Relaxed surfaces of Ag2ZnSnTe2S2 (Fmm2)

Miller indices refer to the conventional cell with roughly a = 8.2 Å, b = 8.7 Å, c = 12.6 Å. A slab's termination, or an adsorbate's site, needn't be the most stable one. Unless it was free, the lattice is the bulk crystal's, which may come from another functional.

A (010) slab (6 Ag, 6 S, 3 Sn, 6 Te and 3 Zn atoms), relaxed in r2SCAN+rVV10 with the first 8 atoms held:
24
Lattice="7.3997 0 0 -3.0327 6.7496 0 0 0 25.2556" pbc="T T F"
S 2.211 0.97 11.49
Zn 4.368 1.961 11.49
S 4.388 4.335 11.49
Sn -0.696 5.238 11.49
Te 5.802 1.033 13.504
Ag 1.111 1.675 13.635
Ag 3.294 5.05 13.635
Te 0.586 4.408 13.766
Sn 4.665 1.769 6.804
S 2.214 0.998 7.163
S 4.364 4.321 7.163
Zn -1.247 5.594 7.59
Te 0.622 4.385 9.2
Ag 1.044 1.618 9.262
Ag 3.319 5.134 9.262
Te 5.753 1.065 9.47
S 2.289 0.936 15.746
S 4.452 4.278 15.746
Sn 4.605 1.808 15.838
Zn -0.779 5.291 15.956
Ag 0.881 2.389 17.117
Ag 2.549 4.967 17.117
Te 6.008 0.901 17.987
Te 0.191 4.664 18.275

A (012) slab (10 Ag, 10 S, 5 Sn, 10 Te and 5 Zn atoms), relaxed in r2SCAN+rVV10 with the first 16 atoms held:
40
Lattice="8.0391 0 0 -4.0196 10.5929 0 0 0 25.6972" pbc="T T F"
Zn 0 8.645 10.747
Te 0 0.897 10.796
Te 4.02 0.685 10.949
Sn 4.02 8.751 10.894
S 2.016 4.423 12.232
S 6.023 4.423 12.232
Ag 2.01 1.92 12.432
Ag 6.029 1.92 12.432
Zn 4.02 5.17 13.263
Te 0 8.015 13.312
Sn 0 5.276 13.41
Te 4.02 7.803 13.465
S 2.004 0.949 14.748
S 6.035 0.949 14.748
Ag -2.01 9.038 14.948
Ag 2.01 9.038 14.948
S 2.041 0.957 7.123
S 5.998 0.957 7.123
Te 0 4.357 7.741
Zn 0 1.773 8.132
Ag -1.951 9.475 8.233
Ag 1.951 9.475 8.233
Sn 4.02 1.78 8.355
Te 4.02 4.503 8.45
Ag -1.565 4.793 9.823
Ag 1.565 4.793 9.823
S -2.015 7.715 9.808
S 2.015 7.715 9.808
Te 4.02 4.588 15.823
Sn 4.02 1.812 15.93
Te 0 4.189 15.935
Zn 0 1.403 15.96
Ag -1.806 6.063 16.628
Ag 1.806 6.063 16.628
S -2.008 8.325 17.383
S 2.008 8.325 17.383
Zn 0 9.288 17.785
Te 0 1.196 18.497
Te 4.02 1.142 18.562
Sn 4.02 8.976 18.963

A (113) slab (8 Ag, 8 S, 4 Sn, 8 Te and 4 Zn atoms), relaxed in r2SCAN+rVV10 with the first 12 atoms held:
32
Lattice="5.8787 0 0 -2.3663 10.7717 0 0 0 27.1554" pbc="T T F"
Zn 0 1.501 10.999
Te 1.47 3.611 11.6
Ag 0.191 5.993 12.275
S 1.76 7.941 12.499
Sn 0.382 9.981 12.839
Te 4.409 1.361 13.188
Ag 2.939 3.597 13.967
S 4.5 5.552 14.186
Zn 3.13 7.48 14.382
Te -1.279 9.59 14.983
Ag -0.191 1.2 15.659
S 1.378 3.148 15.883
S 2.076 4.375 7.525
Te 1.965 8.618 7.509
Ag 0.335 2.896 8.123
Zn 1.081 6.364 8.211
S 4.421 1.752 9.162
Ag 0.4 9.799 9.218
Sn 3.346 3.938 9.581
Te -1.081 6.293 9.795
Ag 2.806 8.371 10.14
S -1.195 10.224 10.935
Sn 0.074 5.195 16.153
Te 1.801 7.314 16.727
Ag 0.071 9.527 17.415
S 3.906 0.878 17.463
Zn 2.437 2.579 17.855
Te 4.467 4.656 18.492
Ag 3.907 7.424 18.526
S -1.426 9.601 19.414
Te 0.626 3.049 19.734
Sn 4.871 0.339 19.793

A (001) slab (6 Ag, 6 S, 3 Sn, 6 Te and 3 Zn atoms), relaxed in r2SCAN+rVV10 with the first 14 atoms held:
24
Lattice="5.8787 0 0 -0.3821 5.8663 0 0 0 33.0382" pbc="T T F"
Te 4.409 1.377 11.487
Te 1.088 4.489 11.487
Ag 2.939 0 13.413
Ag -0.191 2.933 13.413
S 1.378 1.471 14.719
S 4.118 4.395 14.719
Zn 2.748 2.933 15.992
Sn 0 0 16.173
Te 4.218 1.556 17.7
Te 1.279 4.31 17.7
Ag 2.939 0 19.625
Ag -0.191 2.933 19.625
S 1.37 1.462 20.932
S 4.127 4.404 20.932
Ag 2.939 0 8.185
S 1.243 1.61 8.45
S 4.254 4.256 8.45
Zn 0 0 9.723
Sn 2.748 2.933 9.922
Zn 0 0 22.206
Sn 2.748 2.933 22.383
Te 4.666 1.629 23.931
Te 0.831 4.237 23.931
Ag 2.939 0 24.824

A (111) slab (6 Ag, 6 S, 3 Sn, 6 Te and 3 Zn atoms), relaxed in r2SCAN+rVV10 with the first 10 atoms held:
24
Lattice="5.8787 0 0 -2.7483 6.8703 0 0 0 29.8912" pbc="T T F"
Ag 2.557 3.134 12.082
Te 4.027 0.805 12.505
Sn -0.382 5.631 13.26
S 0.996 3.688 13.97
Ag -0.573 1.882 14.734
Te -2.043 6.347 15.319
Zn 2.366 4.215 15.835
S 3.736 2.439 16.614
Ag 2.175 0.63 17.386
Te 0.897 5.171 17.81
Sn 3.383 0.687 7.633
Te -0.303 2.588 7.761
S 1.943 5.788 8.784
Ag 0.009 4.598 9.677
Te 1.454 1.751 9.802
Zn 2.939 6.692 10.589
S -1.685 4.861 11.394
Sn -0.79 3.156 18.548
S 0.5 1.135 19.238
Ag 1.932 6.226 20.204
Te 3.405 3.797 20.634
Zn 2.228 1.373 20.72
Ag -0.57 5.211 21.694
S 3.44 0.251 22.166

A (011) slab (6 Ag, 6 S, 3 Sn, 6 Te and 3 Zn atoms), relaxed in r2SCAN+rVV10 with the first 8 atoms held:
24
Lattice="7.5499 0 0 0 8.0391 0 0 0 22.6619" pbc="T T F"
Te 7.515 4.02 10.73
Te 7.366 0 10.946
S 3.769 2.004 10.909
S 3.769 6.035 10.909
Zn 4.816 0 11.632
Sn 4.965 4.02 11.735
Ag 1.475 2.01 11.932
Ag 1.475 6.029 11.932
Te 2.163 4.02 7.043
Te 2.357 0 7.178
S 6.113 2.019 7.462
S 6.113 6.02 7.462
Zn 7.28 4.02 7.959
Sn 7.3 0 8.117
Ag 3.675 2.16 8.296
Ag 3.675 5.879 8.296
Te 4.899 0 14.259
Ag 6.806 1.83 14.467
S 1.631 1.984 14.526
Te 5.142 4.02 14.546
S 1.631 6.055 14.526
Ag 6.806 6.209 14.467
Zn 2.555 4.02 14.664
Sn 2.579 0 15.916

A (102) slab (10 Ag, 10 S, 5 Sn, 10 Te and 5 Zn atoms), relaxed in r2SCAN+rVV10 with the first 16 atoms held:
40
Lattice="8.5797 0 0 4.2899 10.16 0 0 0 26.6896" pbc="T T F"
Te 6.304 5.816 11.821
Te 10.856 5.816 11.821
Ag 6.435 8.584 12.116
Ag 10.725 8.584 12.116
Zn 8.58 1.591 12.928
Sn 4.29 1.702 13.071
S 4.29 9.387 13.146
S 8.58 9.378 13.153
Te 2.014 2.636 14.279
Te 6.566 2.636 14.279
Ag 6.435 5.403 14.574
Ag 10.725 5.403 14.574
Zn 8.58 8.571 15.386
Sn 4.29 8.682 15.529
S 4.29 6.197 15.611
S 8.58 6.207 15.604
Sn 4.187 7.622 7.536
S 4.038 5.145 8.23
Ag 6.387 5.137 8.152
S 8.726 5.427 8.376
Zn 8.557 7.702 8.852
Te 6.31 8.866 9.191
Te 10.754 8.943 9.191
Ag 6.417 1.324 10.032
Ag 2.186 1.226 10.068
Zn 4.255 4.726 10.454
S 8.594 2.291 10.689
S 4.287 2.356 10.708
Sn 8.599 4.752 10.724
Te 6.549 9.918 16.597
Ag 2.272 2.73 17.021
Ag 6.321 2.784 17.045
Te 10.593 9.38 17.089
Zn 4.412 5.435 17.844
S 8.624 3.169 17.967
Sn 8.513 5.527 17.973
S 4.259 3.25 18.242
Ag 6.398 8.285 18.579
Te 10.797 7.099 18.789
Te 6.381 5.973 19.695

A (112) slab (10 Ag, 10 S, 5 Sn, 10 Te and 5 Zn atoms), relaxed in r2SCAN+rVV10 with the first 8 atoms held:
40
Lattice="5.8787 0 0 0.7641 17.0894 0 0 0 23.2925" pbc="T T F"
Te 1.661 8.72 11.507
Zn 6.261 14.954 11.465
Te 1.088 0.052 11.637
Sn 5.879 6.541 11.59
S 1.378 4.474 11.661
S 1.752 13.025 11.655
Ag 5.688 2.52 11.827
Ag 6.07 11.065 11.827
Te 1.675 3.763 6.87
Sn 0.647 10.004 6.873
Te 2.832 11.882 7.447
S 1.916 7.992 7.47
S 2.369 16.648 7.565
Zn 0.656 1.652 7.797
Ag 0.538 5.917 8.067
Ag 1.602 14.294 8.254
Te 4.443 2.121 9.336
Zn 3.179 8.221 9.335
Te 4.699 10.484 9.284
Ag 2.579 4.326 9.4
S 5.166 14.844 9.441
Sn 3.731 16.872 9.549
S 4.461 6.283 9.612
Ag 3.556 13.014 9.975
Te 4.643 15.39 13.543
S 3.993 2.433 13.591
Zn 2.69 4.357 13.609
S 4.329 10.968 13.638
Sn 3.109 13.101 13.738
Te 4.294 6.576 13.876
Ag 2.212 0.71 14.166
Ag 2.738 8.888 14.153
Zn 6.08 10.919 15.108
Ag 0.775 15.603 15.42
Ag 0.697 6.952 15.484
Sn 5.067 2.655 15.899
Te 1.514 4.452 15.934
Te 1.553 13.052 15.971
S 0.705 0.703 16.102
S 1.217 9.234 16.058
